Relaxed structures: Fm-3m PtSn2(111) on I-42m Ag2BaGeS4(100)

6 cells of PtSn2(111) on 2 of Ag2BaGeS4(100), with [1-21] along [001]; the film is strained by +1.2% and −0.5% in the plane and −0.3% along its normal. The learned potential PET-MAD placed the film on the substrate, for up to three pairs of terminations. DFT then relaxed up to 6 Å on each side of the interface, with the rest of the substrate held and the rest of the film rigid, and the same atoms of each slab alone.

The interface (28 Ag, 14 Ba, 14 Ge, 24 Pt, 56 S and 48 Sn atoms), relaxed in r2SCAN+rVV10:
184
Lattice="0 8.0011 0 -13.6251 0 0 0 0 51.2" pbc="T T F"
S -12.39 2.613 6.557
S -5.578 2.613 6.557
S -8.054 5.387 6.558
S -1.241 5.387 6.558
Ge -6.815 4.001 7.747
Ge -0.003 4.001 7.747
Ag -10.371 2.575 7.955
Ag -3.558 2.575 7.955
Ag -10.072 5.416 7.956
Ag -3.26 5.416 7.956
Ba -13.621 7.997 7.989
Ba -6.809 7.997 7.989
S -8.172 2.768 9.084
S -1.36 2.768 9.084
S -12.269 5.232 9.083
S -5.457 5.232 9.083
S -11.53 1.252 10.058
S -4.718 1.252 10.058
S -8.907 6.751 10.057
S -2.095 6.751 10.057
Ge -10.219 0.001 11.329
Ge -3.406 0.001 11.329
Ag -6.853 1.869 11.283
Ag -0.04 1.869 11.283
Ag -13.59 6.132 11.285
Ag -6.777 6.132 11.285
Ba -10.217 4.003 11.373
Ba -3.405 4.003 11.373
S -8.925 1.251 12.628
S -2.113 1.251 12.628
S -11.512 6.75 12.628
S -4.7 6.75 12.628
S -12.332 2.75 13.447
S -5.519 2.75 13.447
S -8.106 5.252 13.447
S -1.293 5.252 13.447
Ba -6.813 0 14.741
Ba 0 0 14.741
Ag -10.219 2 14.741
Ag -3.406 2 14.741
Ge -6.813 4.001 14.741
Ge 0 4.001 14.741
Ag -10.219 6.001 14.741
Ag -3.406 6.001 14.741
S -8.106 2.75 16.034
S -1.293 2.75 16.034
S -12.332 5.252 16.034
S -5.519 5.252 16.034
S -11.512 1.251 16.854
S -4.7 1.251 16.854
S -8.925 6.75 16.854
S -2.113 6.75 16.854
Ge -10.219 0 18.147
Ge -3.406 0 18.147
Ag -6.813 2 18.147
Ag 0 2 18.147
Ba -10.219 4.001 18.147
Ba -3.406 4.001 18.147
Ag -6.813 6.001 18.147
Ag 0 6.001 18.147
S -8.925 1.251 19.44
S -2.113 1.251 19.44
S -11.512 6.75 19.44
S -4.7 6.75 19.44
S -12.332 2.75 20.26
S -5.519 2.75 20.26
S -8.106 5.252 20.26
S -1.293 5.252 20.26
Ba -6.813 0 21.553
Ba 0 0 21.553
Ag -10.219 2 21.553
Ag -3.406 2 21.553
Ge -6.813 4.001 21.553
Ge 0 4.001 21.553
Ag -10.219 6.001 21.553
Ag -3.406 6.001 21.553
S -8.106 2.75 22.847
S -1.293 2.75 22.847
S -12.332 5.252 22.847
S -5.519 5.252 22.847
S -11.512 1.251 23.666
S -4.7 1.251 23.666
S -8.925 6.75 23.666
S -2.113 6.75 23.666
Ag -0.063 1.557 24.885
Ba -10.223 4.02 24.935
Ag -6.774 6.053 24.941
Ag -13.553 6.455 24.913
Ge -3.398 0.002 24.982
Ag -6.804 1.719 25.008
Ba -3.397 3.972 24.97
Ge -10.22 7.992 24.965
S -2.118 1.249 26.261
S -8.957 1.291 26.271
S -11.468 6.739 26.28
S -4.671 6.731 26.282
S -12.364 2.709 27.015
S -8.049 5.167 26.981
S -1.401 5.39 27.129
S -5.199 2.571 27.332
Ge -6.69 3.956 28.211
Ge -0.071 4.004 28.225
Ba -13.576 0.013 28.284
Ba -6.918 7.905 28.265
Ag -10.409 2.153 28.531
Ag -3.413 5.787 28.583
S -1.505 2.607 29.281
S -12.214 5.282 29.334
S -8.01 2.692 29.471
Ag -4.041 1.893 29.671
S -5.641 5.322 29.656
Ag -9.825 4.557 29.941
Sn -10.569 1.978 31.438
Sn -3.328 6.266 31.444
Sn -6.066 2.179 31.543
Sn -8.26 6.223 31.526
Sn -12.761 6.079 31.745
Sn -1.275 2.181 31.761
Pt -3.577 0.876 32.436
Pt -5.986 4.826 32.541
Pt -12.752 0.706 32.606
Pt -8.188 0.773 32.627
Pt -10.476 4.819 32.683
Pt -1.327 4.766 32.711
Sn -5.851 7.446 33.324
Sn -8.257 3.444 33.371
Sn -3.698 3.53 33.356
Sn -12.637 3.382 33.466
Sn -1.408 7.435 33.525
Sn -10.432 7.457 33.458
Sn -3.654 0.818 35.212
Sn -5.928 4.793 35.242
Sn -12.724 0.761 35.32
Sn -8.153 0.773 35.31
Sn -10.439 4.797 35.363
Sn -1.373 4.762 35.366
Pt -8.162 3.445 36.209
Pt -3.661 3.459 36.22
Pt -5.89 7.438 36.193
Pt -12.715 3.441 36.26
Pt -10.44 7.463 36.258
Pt -1.382 7.459 36.294
Sn -10.449 2.112 37.164
Sn -5.907 2.112 37.164
Sn -1.365 2.112 37.164
Sn -12.719 6.112 37.164
Sn -8.178 6.112 37.164
Sn -3.636 6.112 37.164
Sn -12.72 3.462 39.031
Sn -8.178 3.462 39.031
Sn -3.636 3.462 39.031
Sn -10.449 7.463 39.031
Sn -5.907 7.463 39.031
Sn -1.365 7.463 39.031
Pt -10.449 2.12 39.955
Pt -5.907 2.12 39.955
Pt -1.365 2.12 39.955
Pt -12.719 6.121 39.955
Pt -8.178 6.121 39.955
Pt -3.636 6.121 39.955
Sn -12.72 0.78 40.861
Sn -8.178 0.78 40.861
Sn -3.637 0.78 40.861
Sn -10.449 4.781 40.861
Sn -5.908 4.781 40.861
Sn -1.366 4.781 40.861
Sn -10.447 2.134 42.793
Sn -5.905 2.134 42.793
Sn -1.363 2.134 42.793
Sn -12.718 6.134 42.793
Sn -8.176 6.134 42.793
Sn -3.634 6.134 42.793
Pt -12.719 0.785 43.564
Pt -8.177 0.785 43.564
Pt -3.636 0.785 43.564
Pt -10.448 4.785 43.564
Pt -5.907 4.785 43.564
Pt -1.365 4.785 43.564
Sn -12.72 3.443 44.661
Sn -8.179 3.443 44.661
Sn -3.637 3.443 44.661
Sn -10.45 7.443 44.661
Sn -5.908 7.443 44.661
Sn -1.366 7.443 44.661

The strained slab of Fm-3m PtSn2(111) alone (24 Pt and 48 Sn atoms), relaxed in r2SCAN+rVV10:
72
Lattice="0 8.0011 0 -13.6251 0 0 0 0 26.88" pbc="T T F"
Sn -10.445 2.1 6.899
Sn -5.903 2.1 6.898
Sn -1.361 2.1 6.899
Sn -12.716 6.101 6.899
Sn -8.174 6.101 6.898
Sn -3.632 6.101 6.898
Pt -12.716 0.794 7.972
Pt -8.174 0.793 7.971
Pt -3.633 0.793 7.972
Pt -10.445 4.794 7.971
Pt -5.903 4.794 7.971
Pt -1.362 4.794 7.972
Sn -12.716 3.447 8.738
Sn -8.174 3.447 8.738
Sn -3.632 3.447 8.738
Sn -10.445 7.448 8.738
Sn -5.903 7.448 8.738
Sn -1.361 7.448 8.738
Sn -12.714 0.769 10.649
Sn -8.172 0.769 10.649
Sn -3.631 0.769 10.649
Sn -10.443 4.77 10.649
Sn -5.902 4.77 10.649
Sn -1.36 4.77 10.649
Pt -12.714 3.441 11.559
Pt -8.172 3.441 11.559
Pt -3.631 3.441 11.558
Pt -10.443 7.441 11.559
Pt -5.901 7.441 11.558
Pt -1.36 7.441 11.559
Sn -10.443 2.109 12.503
Sn -5.901 2.109 12.503
Sn -1.36 2.109 12.503
Sn -12.714 6.11 12.503
Sn -8.172 6.11 12.503
Sn -3.631 6.11 12.503
Sn -12.714 3.459 14.369
Sn -8.172 3.459 14.369
Sn -3.631 3.459 14.369
Sn -10.443 7.46 14.369
Sn -5.901 7.46 14.369
Sn -1.36 7.46 14.369
Pt -10.443 2.118 15.294
Pt -5.901 2.118 15.294
Pt -1.36 2.118 15.294
Pt -12.714 6.118 15.294
Pt -8.172 6.118 15.294
Pt -3.631 6.118 15.294
Sn -12.715 0.777 16.2
Sn -8.173 0.777 16.2
Sn -3.631 0.777 16.2
Sn -10.444 4.778 16.2
Sn -5.902 4.778 16.2
Sn -1.36 4.778 16.2
Sn -10.441 2.131 18.132
Sn -5.9 2.131 18.132
Sn -1.358 2.131 18.132
Sn -12.712 6.131 18.132
Sn -8.171 6.131 18.132
Sn -3.629 6.131 18.132
Pt -12.714 0.782 18.902
Pt -8.172 0.782 18.902
Pt -3.63 0.782 18.902
Pt -10.443 4.783 18.902
Pt -5.901 4.783 18.902
Pt -1.359 4.783 18.902
Sn -12.715 3.44 20
Sn -8.173 3.44 20
Sn -3.632 3.44 20
Sn -10.444 7.441 20
Sn -5.902 7.441 20
Sn -1.361 7.441 20
